Crystal record: Cu2NbN2Br (P-6m2)

This crystal was modelled from Cu2VN2Br (P-6m2; itself a randomly generated crystal) by replacing V by Nb.

Method
The geometry is from LDA (VASP, 520 eV cutoff) under symmetry constraints. Values from the machine-learned potential SevenNet-l3i5 follow a separate relaxation.

Computing times, on virtual CPUs of a shared server
Method | k-points | One run
LDA (VASP) | 16×16×5 | 3.9 min on 1 CPU
SevenNet-l3i5 | n/a | under 1 s on 1 CPU
One run is the wall time to compute the 6-atom cell from scratch, at fixed geometry with those k-points, plus any analysis of its bands, orbitals and charges, which differs between methods.

The density of states is a broadened average over interpolated bands, and can be 20% or more from the value at the Fermi level itself. The formation energy's elemental references include the Br2 molecule.

Structure
data_Cu2NbN2Br
_symmetry_space_group_name_H-M 'P-6m2'
_symmetry_Int_Tables_number 187
_cell_length_a 3.079
_cell_length_b 3.079
_cell_length_c 9.134
_cell_angle_alpha 90
_cell_angle_beta 90
_cell_angle_gamma 120
loop_
_atom_site_label
_atom_site_fract_x
_atom_site_fract_y
_atom_site_fract_z
N1 0.3333 0.6667 0.363
Nb1 0.6667 0.3333 0.5
Cu1 0 0 0.2591
Br1 0 0 0

Stability
At 0 K, SevenNet-l3i5 finds it unstable, with imaginary vibration at the zone centre (down to 75i cm⁻¹).

Properties
Method | Formation energy (eV/atom) | Volume per atom (Å³) | Density of states at E_F (states/eV per atom)
LDA | −0.394 | 12.50 | 0.71
SevenNet-l3i5 | −0.032 | 13.54 | n/a

It has no band gap in LDA, and the states at the Fermi level are mainly Cu d and Nb d.